Relaxed structures: Fd-3m MgCu2(111) on P3121 AlAsO4(0001)

4 cells of MgCu2(111) on 4 of AlAsO4(0001), with [01-1] along [11-20]; the film is strained by +1.1% and +1.1% in the plane and −0.6% along its normal. The learned potential PET-MAD placed the film on the substrate, for up to three pairs of terminations. DFT then relaxed up to 6 Å on each side of the interface, with the rest of the substrate held and the rest of the film rigid, and the same atoms of each slab alone.

The interface (20 Al, 20 As, 48 Cu, 24 Mg and 80 O atoms), relaxed in r2SCAN+rVV10:
192
Lattice="9.917 0 0 -4.9585 8.5884 0 0 0 43.2" pbc="T T F"
O 3.494 8.471 6.706
O 1.293 5.022 6.986
O -2.058 8.518 6.98
O -1.445 3.901 7.104
O 5.782 4.18 7.148
Al 4.256 1.014 7.185
O 5.675 0.034 7.419
Al -2.66 5.194 7.488
As 7.442 0.261 7.886
As 0.023 4.566 7.851
O 3.868 2.511 8.064
O -3.512 6.684 8.193
As 4.735 3.927 8.476
As -2.834 8.201 8.502
O 7.306 1.677 8.749
O -1.172 5.628 8.677
O 3.72 5.197 8.84
O 1.161 0.906 8.889
O 0.611 3.686 9.209
O 2.937 7.861 9.274
O -1.623 8.152 9.647
O 5.757 3.74 9.758
Al 3.776 6.564 10.048
Al 1.283 2.336 10.052
Al 6.499 2.178 10.18
Al -1.051 6.541 10.178
O 2.931 2.506 10.712
O 0.546 6.844 10.719
O 5.448 6.797 10.701
O 7.91 2.769 10.934
O 5.39 1.583 11.446
O 0.441 1.688 11.455
O -2.026 5.998 11.522
O 2.933 5.977 11.482
As -1.114 1.929 12.042
As 3.845 1.929 12.042
As -3.593 6.223 12.042
As 1.366 6.223 12.042
O 3.237 0.441 12.535
O 8.195 0.441 12.535
O 0.758 4.735 12.535
O 5.716 4.735 12.535
O -1.241 2.978 13.356
O 3.717 2.978 13.356
O -3.72 7.272 13.356
O 1.238 7.272 13.356
Al 2.241 0 13.91
Al 7.199 0 13.91
Al -0.239 4.294 13.91
Al 4.72 4.294 13.91
O 1.238 1.317 14.464
O 6.197 1.317 14.464
O -1.241 5.611 14.464
O 3.717 5.611 14.464
O 0.758 3.853 15.285
O 5.716 3.853 15.285
O -1.722 8.147 15.285
O 3.237 8.147 15.285
As 1.366 2.365 15.778
As 6.324 2.365 15.778
As -1.114 6.66 15.778
As 3.845 6.66 15.778
O 2.958 2.583 16.27
O 7.917 2.583 16.27
O 0.479 6.877 16.27
O 5.437 6.877 16.27
O 0.521 1.73 17.092
O 5.48 1.73 17.092
O -1.958 6.025 17.092
O 3 6.025 17.092
Al -1.12 1.94 17.645
Al 3.838 1.94 17.645
Al -3.6 6.235 17.645
Al 1.359 6.235 17.645
O 3.199 0.414 18.199
O 8.158 0.414 18.199
O 0.72 4.708 18.199
O 5.679 4.708 18.199
O -1.236 3.024 19.02
O 3.722 3.024 19.02
O -3.716 7.318 19.02
O 1.243 7.318 19.02
As -0.244 4.281 19.509
As 4.738 4.261 19.518
As -2.723 8.575 19.509
As 2.259 8.556 19.518
O 1.227 1.209 20.062
O 6.225 1.19 20.09
O -1.252 5.503 20.062
O 3.746 5.484 20.091
O 5.778 3.849 20.763
O 0.778 3.878 20.773
O 3.299 8.143 20.763
O -1.701 8.172 20.773
Al 1.471 2.391 21.334
Al -1.008 6.685 21.334
Al 6.466 2.368 21.365
Al 3.986 6.662 21.365
O 3.177 2.443 21.697
O 0.698 6.737 21.697
O 8.162 2.486 21.77
O 5.683 6.781 21.769
O 0.696 2.093 22.913
O 5.609 2.057 22.885
O -1.783 6.388 22.913
O 3.13 6.353 22.886
As -0.986 2.185 23.243
As 3.962 2.267 23.175
As -3.465 6.48 23.242
As 1.483 6.562 23.175
O 3.44 0.789 23.914
O 8.442 0.789 23.944
O 0.961 5.083 23.914
O 5.963 5.083 23.942
O 3.643 3.536 24.165
O -1.416 3.572 24.18
O 1.163 7.83 24.165
O -3.896 7.866 24.181
Al 1.917 0.716 24.923
Al -0.561 5.009 24.924
Mg 6.607 3.787 25.262
Mg 4.127 8.079 25.261
Mg 2.258 4.118 25.387
Mg -0.223 8.411 25.387
Cu 0.792 1.766 26.807
Cu -1.688 6.06 26.807
Cu 3.23 1.754 26.947
Cu 0.751 6.048 26.948
Cu 5.745 1.804 27.006
Cu 8.167 1.762 26.976
Cu -0.413 3.907 27.047
Cu 3.266 6.098 27.006
Cu 5.688 6.056 26.976
Cu -2.893 8.201 27.046
Cu 4.474 3.954 27.056
Cu 1.994 8.248 27.056
Mg 6.984 3.932 28.325
Mg 4.505 8.226 28.325
Mg 2 3.907 28.388
Mg -0.479 8.201 28.388
Cu -0.443 2.423 28.9
Cu 4.435 2.461 28.939
Cu -2.922 6.718 28.9
Cu 1.956 6.755 28.939
Mg 1.98 1.05 29.431
Mg 6.964 1.058 29.432
Mg -0.499 5.344 29.432
Mg 4.484 5.353 29.432
Cu -0.494 1.028 30.899
Cu 4.463 1.035 30.9
Cu -1.729 3.184 30.876
Cu 0.747 3.187 30.891
Cu 3.219 3.192 30.911
Cu 5.708 3.191 30.88
Cu -2.973 5.322 30.899
Cu 1.984 5.33 30.901
Cu -4.208 7.478 30.876
Cu -1.732 7.482 30.891
Cu 0.74 7.486 30.911
Cu 3.229 7.485 30.88
Mg 1.989 1.034 32.382
Mg 6.947 1.034 32.382
Mg -0.491 5.328 32.382
Mg 4.468 5.328 32.382
Cu 1.986 3.898 32.889
Cu 6.945 3.898 32.889
Cu -0.493 8.192 32.889
Cu 4.465 8.192 32.889
Mg -0.491 2.465 33.326
Mg 4.467 2.465 33.326
Mg -2.97 6.759 33.326
Mg 1.988 6.759 33.326
Cu 0.744 0.317 34.858
Cu 3.225 0.318 34.855
Cu 5.702 0.317 34.858
Cu 8.183 0.318 34.855
Cu 1.984 2.468 34.856
Cu 6.943 2.468 34.856
Cu -1.735 4.612 34.858
Cu 0.746 4.612 34.855
Cu 3.223 4.612 34.858
Cu 5.704 4.612 34.855
Cu -0.495 6.762 34.856
Cu 4.463 6.762 34.856
Mg -0.493 2.465 36.279
Mg 4.466 2.465 36.279
Mg -2.972 6.759 36.279
Mg 1.987 6.759 36.279
Cu 1.984 1.035 36.767
Cu 6.943 1.035 36.767
Cu -0.495 5.329 36.767
Cu 4.464 5.329 36.767

The strained slab of Fd-3m MgCu2(111) alone (48 Cu and 24 Mg atoms), relaxed in r2SCAN+rVV10:
72
Lattice="9.917 0 0 -4.9585 8.5884 0 0 0 25.6" pbc="T T F"
Mg 1.949 3.983 7.259
Mg 6.907 3.983 7.259
Mg -0.531 8.277 7.259
Mg 4.428 8.277 7.259
Cu 0.728 1.826 8.522
Cu 3.173 1.827 8.511
Cu 5.687 1.826 8.522
Cu 8.131 1.827 8.511
Cu -0.53 4.003 8.511
Cu 4.429 4.003 8.511
Cu -1.751 6.12 8.522
Cu 0.693 6.121 8.511
Cu 3.208 6.12 8.522
Cu 5.652 6.121 8.511
Cu -3.009 8.297 8.511
Cu 1.949 8.297 8.511
Mg 1.951 3.983 10.078
Mg 6.909 3.983 10.078
Mg -0.529 8.277 10.078
Mg 4.43 8.277 10.078
Cu -0.533 2.554 10.486
Cu 4.425 2.554 10.486
Cu -3.013 6.848 10.486
Cu 1.946 6.848 10.486
Mg 1.951 1.119 10.998
Mg 6.91 1.119 10.998
Mg -0.528 5.414 10.998
Mg 4.431 5.414 10.998
Cu -0.529 1.122 12.49
Cu 4.429 1.122 12.49
Cu -1.767 3.267 12.489
Cu 0.709 3.267 12.489
Cu 3.192 3.267 12.489
Cu 5.668 3.267 12.489
Cu -3.009 5.416 12.49
Cu 1.95 5.416 12.49
Cu -4.246 7.561 12.489
Cu -1.77 7.562 12.489
Cu 0.713 7.561 12.489
Cu 3.189 7.562 12.489
Mg 1.954 1.119 13.973
Mg 6.912 1.119 13.973
Mg -0.525 5.413 13.973
Mg 4.433 5.413 13.973
Cu 1.951 3.982 14.48
Cu 6.91 3.982 14.48
Cu -0.528 8.277 14.48
Cu 4.431 8.277 14.48
Mg -0.526 2.55 14.917
Mg 4.433 2.55 14.917
Mg -3.005 6.844 14.917
Mg 1.954 6.844 14.917
Cu 0.709 0.402 16.449
Cu 3.19 0.403 16.447
Cu 5.668 0.402 16.449
Cu 8.149 0.403 16.447
Cu 1.949 2.553 16.447
Cu 6.908 2.553 16.447
Cu -1.77 4.696 16.449
Cu 0.711 4.697 16.447
Cu 3.189 4.696 16.449
Cu 5.669 4.697 16.447
Cu -0.53 6.847 16.447
Cu 4.429 6.847 16.447
Mg -0.527 2.549 17.87
Mg 4.431 2.549 17.87
Mg -3.006 6.843 17.87
Mg 1.952 6.843 17.87
Cu 1.95 1.119 18.358
Cu 6.908 1.119 18.358
Cu -0.53 5.414 18.358
Cu 4.429 5.414 18.358

The interface (20 Al, 20 As, 48 Cu, 24 Mg and 80 O atoms), relaxed in r2SCAN+rVV10:
192
Lattice="9.917 0 0 -4.9585 8.5884 0 0 0 43.2" pbc="T T F"
O 3.494 8.471 6.979
O 1.293 5.022 7.259
O -2.058 8.518 7.252
O -1.445 3.901 7.376
O 5.782 4.18 7.421
Al 4.256 1.014 7.458
O 5.675 0.034 7.692
Al -2.66 5.194 7.761
As 0.023 4.566 8.124
As 7.442 0.261 8.158
O 3.868 2.511 8.336
O -3.512 6.684 8.466
As 4.735 3.927 8.749
As -2.834 8.201 8.774
O 7.306 1.677 9.022
O -1.172 5.628 8.95
O 3.72 5.197 9.113
O 1.161 0.906 9.162
O 0.611 3.686 9.482
O 2.937 7.861 9.547
O -1.623 8.152 9.92
O 5.757 3.74 10.031
Al 1.283 2.336 10.325
Al 3.776 6.564 10.32
Al 6.499 2.178 10.453
Al -1.051 6.541 10.451
O 2.931 2.506 10.985
O 0.546 6.844 10.992
O 5.448 6.797 10.974
O 7.91 2.769 11.207
O 5.39 1.583 11.719
O 0.441 1.688 11.728
O -2.026 5.998 11.795
O 2.933 5.977 11.755
As -1.114 1.929 12.315
As 3.845 1.929 12.315
As -3.593 6.223 12.315
As 1.366 6.223 12.315
O 3.237 0.441 12.808
O 8.195 0.441 12.808
O 0.758 4.735 12.808
O 5.716 4.735 12.808
O -1.241 2.978 13.629
O 3.717 2.978 13.629
O -3.72 7.272 13.629
O 1.238 7.272 13.629
Al 2.241 0 14.183
Al 7.199 0 14.183
Al -0.239 4.294 14.183
Al 4.72 4.294 14.183
O 1.238 1.317 14.736
O 6.197 1.317 14.736
O -1.241 5.611 14.736
O 3.717 5.611 14.736
O 0.758 3.853 15.558
O 5.716 3.853 15.558
O -1.722 8.147 15.558
O 3.237 8.147 15.558
As 1.366 2.365 16.05
As 6.324 2.365 16.05
As -1.114 6.66 16.05
As 3.845 6.66 16.05
O 2.958 2.583 16.543
O 7.917 2.583 16.543
O 0.479 6.877 16.543
O 5.437 6.877 16.543
O 0.521 1.73 17.364
O 5.48 1.73 17.364
O -1.958 6.025 17.364
O 3 6.025 17.364
Al -1.12 1.94 17.918
Al 3.838 1.94 17.918
Al -3.6 6.235 17.918
Al 1.359 6.235 17.918
O 3.199 0.414 18.472
O 8.158 0.414 18.472
O 0.72 4.708 18.472
O 5.679 4.708 18.472
O -1.236 3.024 19.293
O 3.722 3.024 19.293
O -3.716 7.318 19.293
O 1.243 7.318 19.293
As 7.17 0.007 19.765
As -0.242 4.282 19.778
As 4.69 4.301 19.765
As -2.721 8.576 19.778
O 6.126 1.234 20.217
O 3.647 5.528 20.217
O 1.323 1.291 20.303
O -1.156 5.585 20.303
O 0.706 3.873 21.109
O 5.653 3.87 21.069
O -1.773 8.168 21.109
O 3.173 8.164 21.069
Al 6.253 2.317 21.587
Al 1.464 2.406 21.647
Al 3.774 6.612 21.588
Al -1.015 6.7 21.648
O 7.971 2.413 21.953
O 5.491 6.71 21.954
O 2.989 2.773 22.408
O 0.509 7.067 22.409
O 0.496 1.645 22.984
O 5.406 1.701 22.994
O -1.983 5.939 22.984
O 2.926 5.993 22.993
As 8.682 1.909 23.387
As 6.203 6.204 23.388
As 3.906 2.068 23.66
As 1.426 6.361 23.659
O 8.233 0.439 23.965
O 5.753 4.734 23.965
O 3.048 0.621 24.059
O 0.569 4.914 24.059
Al 1.24 0.728 24.476
O -1.432 3.212 24.454
Al -1.24 5.021 24.476
O -3.91 7.507 24.456
O 4.048 2.951 25.084
O 1.571 7.242 25.084
Mg 5.604 4.162 25.885
Mg 3.125 8.457 25.885
Mg 0.873 4.038 26.121
Mg -1.605 8.331 26.12
Cu 5.758 1.303 26.605
Cu 0.772 1.372 26.599
Cu 3.279 5.598 26.605
Cu -1.707 5.665 26.599
Mg 3.251 2.677 27.046
Mg 8.167 2.794 27.049
Mg 0.772 6.972 27.046
Mg 5.688 7.088 27.048
Cu 1.993 0.582 28.533
Cu 4.458 0.582 28.49
Cu 6.966 0.581 28.487
Cu 9.408 0.593 28.479
Cu 0.738 2.746 28.548
Cu 5.713 2.76 28.491
Cu -0.487 4.876 28.533
Cu 1.979 4.876 28.49
Cu 4.487 4.875 28.487
Cu 6.928 4.887 28.479
Cu -1.742 7.04 28.548
Cu 3.234 7.054 28.491
Mg 3.228 2.736 30.007
Mg 8.181 2.741 30.017
Mg 0.749 7.03 30.007
Mg 5.701 7.035 30.017
Cu 0.756 4.17 30.517
Cu 5.712 4.181 30.495
Cu -1.723 8.464 30.517
Cu 3.233 8.475 30.495
Mg 0.737 1.309 30.973
Mg 5.702 1.313 30.962
Mg -1.742 5.604 30.973
Mg 3.223 5.607 30.962
Cu 3.217 1.314 32.482
Cu 8.175 1.314 32.482
Cu -0.498 3.467 32.483
Cu 1.974 3.465 32.481
Cu 4.46 3.467 32.483
Cu 6.932 3.465 32.481
Cu 0.738 5.608 32.482
Cu 5.696 5.608 32.482
Cu -2.978 7.761 32.483
Cu -0.505 7.759 32.481
Cu 1.981 7.761 32.483
Cu 4.453 7.759 32.481
Mg 0.737 1.314 33.944
Mg 5.695 1.314 33.944
Mg -1.743 5.608 33.944
Mg 3.216 5.608 33.944
Cu 3.215 2.748 34.437
Cu 8.173 2.748 34.437
Cu 0.736 7.042 34.437
Cu 5.694 7.042 34.437
Mg 0.735 4.177 35.058
Mg 5.694 4.177 35.058
Mg -1.744 8.471 35.058
Mg 3.215 8.471 35.058
Cu -0.485 2.018 36.332
Cu 1.954 2.019 36.331
Cu 4.474 2.018 36.332
Cu 6.912 2.019 36.331
Cu -1.745 4.204 36.332
Cu 3.214 4.204 36.332
Cu -2.964 6.312 36.332
Cu -0.525 6.313 36.331
Cu 1.995 6.312 36.332
Cu 4.433 6.313 36.331
Cu -4.224 8.498 36.332
Cu 0.734 8.498 36.332

The strained slab of Fd-3m MgCu2(111) alone (48 Cu and 24 Mg atoms), relaxed in r2SCAN+rVV10:
72
Lattice="9.917 0 0 -4.9585 8.5884 0 0 0 24" pbc="T T F"
Mg 0.776 4.145 6.91
Mg 5.734 4.145 6.91
Mg -1.703 8.439 6.91
Mg 3.256 8.441 6.91
Cu 0.767 1.291 7.309
Cu 5.727 1.291 7.309
Cu -1.711 5.585 7.309
Cu 3.248 5.583 7.309
Mg 3.244 2.72 7.826
Mg 8.203 2.721 7.826
Mg 0.765 7.015 7.825
Mg 5.723 7.014 7.826
Cu 2.006 0.573 9.28
Cu 4.486 0.574 9.285
Cu 6.964 0.573 9.28
Cu 9.445 0.574 9.285
Cu 0.766 2.719 9.287
Cu 5.724 2.719 9.286
Cu -0.473 4.867 9.281
Cu 2.007 4.869 9.285
Cu 4.485 4.868 9.281
Cu 6.966 4.868 9.284
Cu -1.713 7.013 9.286
Cu 3.245 7.013 9.285
Mg 3.245 2.719 10.777
Mg 8.203 2.721 10.777
Mg 0.767 7.014 10.777
Mg 5.724 7.014 10.777
Cu 0.766 4.154 11.259
Cu 5.724 4.153 11.259
Cu -1.714 8.447 11.259
Cu 3.244 8.447 11.259
Mg 0.754 1.296 11.74
Mg 5.713 1.295 11.739
Mg -1.724 5.59 11.74
Mg 3.234 5.589 11.74
Cu 3.235 1.294 13.234
Cu 8.193 1.294 13.234
Cu -0.481 3.446 13.235
Cu 1.991 3.445 13.233
Cu 4.478 3.446 13.235
Cu 6.95 3.445 13.233
Cu 0.755 5.588 13.234
Cu 5.714 5.588 13.234
Cu -2.96 7.741 13.235
Cu -0.488 7.739 13.233
Cu 1.999 7.741 13.235
Cu 4.471 7.739 13.233
Mg 0.754 1.294 14.696
Mg 5.713 1.294 14.696
Mg -1.725 5.588 14.696
Mg 3.234 5.588 14.696
Cu 3.233 2.728 15.189
Cu 8.191 2.728 15.189
Cu 0.753 7.022 15.189
Cu 5.712 7.022 15.189
Mg 0.753 4.157 15.81
Mg 5.711 4.157 15.81
Mg -1.726 8.451 15.81
Mg 3.232 8.451 15.81
Cu -0.467 1.998 17.084
Cu 1.972 1.999 17.083
Cu 4.492 1.998 17.084
Cu 6.93 1.999 17.083
Cu -1.727 4.184 17.084
Cu 3.232 4.184 17.084
Cu -2.946 6.292 17.084
Cu -0.508 6.293 17.083
Cu 2.013 6.292 17.084
Cu 4.451 6.293 17.083
Cu -4.206 8.478 17.084
Cu 0.752 8.478 17.084

The interface (20 Al, 20 As, 48 Cu, 24 Mg and 80 O atoms), relaxed in r2SCAN+rVV10:
192
Lattice="9.917 0 0 -4.9585 8.5884 0 0 0 43.2" pbc="T T F"
O 3.494 8.471 6.814
O 1.293 5.022 7.094
O -2.058 8.518 7.087
O -1.445 3.901 7.212
Al 4.256 1.014 7.293
O 5.782 4.18 7.256
O 5.675 0.034 7.527
Al -2.66 5.194 7.596
As 7.442 0.261 7.994
As 0.023 4.566 7.959
O 3.868 2.511 8.171
O -3.512 6.684 8.301
As 4.735 3.927 8.584
As -2.834 8.201 8.61
O -1.172 5.628 8.785
O 7.306 1.677 8.857
O 3.72 5.197 8.948
O 1.161 0.906 8.997
O 0.611 3.686 9.317
O 2.937 7.861 9.382
O -1.623 8.152 9.755
O 5.757 3.74 9.866
Al 1.283 2.336 10.16
Al 3.776 6.564 10.155
Al 6.499 2.178 10.288
Al -1.051 6.541 10.286
O 2.931 2.506 10.82
O 0.546 6.844 10.827
O 5.448 6.797 10.809
O 7.91 2.769 11.042
O 5.39 1.583 11.554
O 0.441 1.688 11.563
O -2.026 5.998 11.63
O 2.933 5.977 11.59
As -1.114 1.929 12.15
As 3.845 1.929 12.15
As -3.593 6.223 12.15
As 1.366 6.223 12.15
O 3.237 0.441 12.643
O 8.195 0.441 12.643
O 0.758 4.735 12.643
O 5.716 4.735 12.643
O -1.241 2.978 13.464
O 3.717 2.978 13.464
O -3.72 7.272 13.464
O 1.238 7.272 13.464
Al 2.241 0 14.018
Al 7.199 0 14.018
Al -0.239 4.294 14.018
Al 4.72 4.294 14.018
O 1.238 1.317 14.572
O 6.197 1.317 14.572
O -1.241 5.611 14.572
O 3.717 5.611 14.572
O 0.758 3.853 15.393
O 5.716 3.853 15.393
O -1.722 8.147 15.393
O 3.237 8.147 15.393
As 1.366 2.365 15.886
As 6.324 2.365 15.886
As -1.114 6.66 15.886
As 3.845 6.66 15.886
O 2.958 2.583 16.378
O 7.917 2.583 16.378
O 0.479 6.877 16.378
O 5.437 6.877 16.378
O 0.521 1.73 17.2
O 5.48 1.73 17.2
O -1.958 6.025 17.2
O 3 6.025 17.2
Al -1.12 1.94 17.753
Al 3.838 1.94 17.753
Al -3.6 6.235 17.753
Al 1.359 6.235 17.753
O 3.199 0.414 18.307
O 8.158 0.414 18.307
O 0.72 4.708 18.307
O 5.679 4.708 18.307
O -1.236 3.024 19.128
O 3.722 3.024 19.128
O -3.716 7.318 19.128
O 1.243 7.318 19.128
As -0.248 4.286 19.619
As 4.722 4.274 19.614
As -2.727 8.58 19.619
As 2.243 8.569 19.614
O 6.2 1.232 20.084
O 3.721 5.526 20.084
O 1.279 1.254 20.187
O -1.2 5.548 20.187
O 0.717 3.873 20.925
O 5.729 3.861 20.892
O -1.762 8.167 20.925
O 3.25 8.155 20.892
Al 6.374 2.331 21.429
Al 3.894 6.625 21.429
Al 1.465 2.416 21.493
Al -1.014 6.71 21.493
O 8.082 2.429 21.847
O 5.602 6.723 21.847
O 3.085 2.816 21.993
O 0.606 7.11 21.993
O 5.482 1.774 22.826
O 3.002 6.068 22.826
O 0.602 1.847 23.008
O -1.878 6.142 23.008
As -1.141 2.061 23.333
As 3.925 2.163 23.314
As -3.621 6.355 23.333
As 1.446 6.457 23.314
O 3.064 0.75 23.718
O 0.585 5.044 23.718
O 8.341 0.669 24.081
O 5.861 4.963 24.081
O -1.437 3.425 24.308
O -3.916 7.719 24.308
Al 1.453 0.876 24.535
Al -1.027 5.17 24.535
O 3.914 3.161 24.654
O 1.435 7.455 24.654
Cu 8.849 0.503 26.108
Cu 6.37 4.797 26.108
Cu 2.644 2.628 26.222
Cu 5.125 2.637 26.24
Cu 0.165 6.922 26.222
Cu 2.646 6.931 26.24
Cu 3.819 0.482 26.297
Cu 0.272 2.488 26.287
Cu 7.691 2.693 26.297
Cu 1.339 4.776 26.297
Cu -2.207 6.783 26.286
Cu 5.212 6.987 26.297
Mg 1.438 0.499 27.63
Mg 6.378 0.572 27.554
Mg -1.041 4.793 27.63
Mg 3.899 4.866 27.554
Cu 6.352 3.422 28.122
Cu 3.873 7.716 28.122
Cu 1.472 3.402 28.195
Cu -1.007 7.697 28.195
Mg -1.073 1.937 28.648
Mg -3.552 6.231 28.648
Mg 3.908 2.001 28.652
Mg 1.429 6.295 28.652
Cu 1.423 1.972 30.138
Cu 6.385 1.99 30.135
Cu -2.295 4.125 30.12
Cu 0.192 4.124 30.139
Cu 5.142 4.13 30.131
Cu -1.056 6.266 30.139
Cu 3.906 6.285 30.135
Cu -4.774 8.419 30.12
Cu -2.287 8.419 30.139
Cu 2.663 8.424 30.131
Cu 2.671 4.146 30.162
Cu 0.192 8.44 30.162
Mg -1.04 1.978 31.645
Mg 3.919 1.978 31.645
Mg -3.519 6.272 31.645
Mg 1.44 6.272 31.645
Cu 1.44 0.545 32.12
Cu 6.399 0.545 32.12
Cu -1.039 4.839 32.12
Cu 3.92 4.839 32.12
Mg 1.441 3.407 32.583
Mg 6.399 3.407 32.583
Mg -1.039 7.701 32.583
Mg 3.92 7.701 32.583
Cu 0.198 1.257 34.095
Cu 2.682 1.257 34.096
Cu 5.157 1.257 34.095
Cu 7.641 1.257 34.096
Cu -1.039 3.404 34.093
Cu 3.919 3.404 34.093
Cu -2.281 5.551 34.095
Cu 0.203 5.551 34.096
Cu 2.678 5.551 34.095
Cu 5.161 5.551 34.096
Cu -3.519 7.699 34.093
Cu 1.44 7.699 34.093
Mg 1.441 3.405 35.568
Mg 6.4 3.405 35.568
Mg -1.038 7.7 35.568
Mg 3.92 7.7 35.568
Cu -1.04 1.977 36.073
Cu 3.919 1.977 36.073
Cu -3.519 6.271 36.073
Cu 1.439 6.271 36.073
Mg 1.439 0.544 36.459
Mg 6.398 0.544 36.459
Mg -1.04 4.838 36.459
Mg 3.919 4.838 36.459

The strained slab of Fd-3m MgCu2(111) alone (48 Cu and 24 Mg atoms), relaxed in r2SCAN+rVV10:
72
Lattice="9.917 0 0 -4.9585 8.5884 0 0 0 24" pbc="T T F"
Cu 3.888 0.591 6.931
Cu 8.846 0.591 6.931
Cu 0.152 2.709 6.932
Cu 2.673 2.704 6.941
Cu 5.111 2.709 6.932
Cu 7.632 2.704 6.941
Cu 1.408 4.885 6.931
Cu 6.367 4.885 6.931
Cu -2.327 7.003 6.932
Cu 0.194 6.998 6.941
Cu 2.631 7.003 6.932
Cu 5.153 6.998 6.941
Mg 1.412 0.569 8.162
Mg 6.371 0.569 8.162
Mg -1.067 4.863 8.162
Mg 3.891 4.863 8.162
Cu 1.419 3.428 8.813
Cu 6.378 3.428 8.813
Cu -1.06 7.723 8.813
Cu 3.898 7.723 8.813
Mg -1.072 2.003 9.302
Mg 3.887 2.003 9.302
Mg -3.551 6.297 9.302
Mg 1.408 6.297 9.302
Cu 1.41 1.997 10.762
Cu 6.369 1.997 10.762
Cu 0.17 4.149 10.763
Cu 5.129 4.149 10.763
Cu -2.304 4.152 10.762
Cu 2.655 4.152 10.762
Cu -1.069 6.291 10.762
Cu 3.89 6.291 10.762
Cu -4.783 8.446 10.762
Cu -2.309 8.444 10.763
Cu 0.175 8.446 10.762
Cu 2.65 8.444 10.763
Mg -1.059 1.996 12.266
Mg 3.9 1.996 12.266
Mg -3.538 6.291 12.266
Mg 1.42 6.291 12.266
Cu 1.421 0.564 12.741
Cu 6.38 0.564 12.741
Cu -1.058 4.858 12.741
Cu 3.901 4.858 12.741
Mg 1.422 3.426 13.203
Mg 6.38 3.426 13.203
Mg -1.058 7.72 13.203
Mg 3.901 7.72 13.203
Cu 0.179 1.276 14.715
Cu 2.663 1.276 14.717
Cu 5.138 1.276 14.715
Cu 7.622 1.276 14.717
Cu -1.058 3.423 14.713
Cu 3.9 3.423 14.713
Cu -2.3 5.57 14.715
Cu 0.184 5.571 14.717
Cu 2.659 5.57 14.715
Cu 5.142 5.571 14.717
Cu -3.538 7.718 14.713
Cu 1.421 7.718 14.713
Mg 1.422 3.424 16.189
Mg 6.381 3.424 16.189
Mg -1.057 7.719 16.189
Mg 3.901 7.719 16.189
Cu -1.059 1.996 16.693
Cu 3.899 1.996 16.693
Cu -3.538 6.29 16.693
Cu 1.42 6.29 16.693
Mg 1.42 0.563 17.079
Mg 6.379 0.563 17.079
Mg -1.059 4.857 17.079
Mg 3.9 4.857 17.079
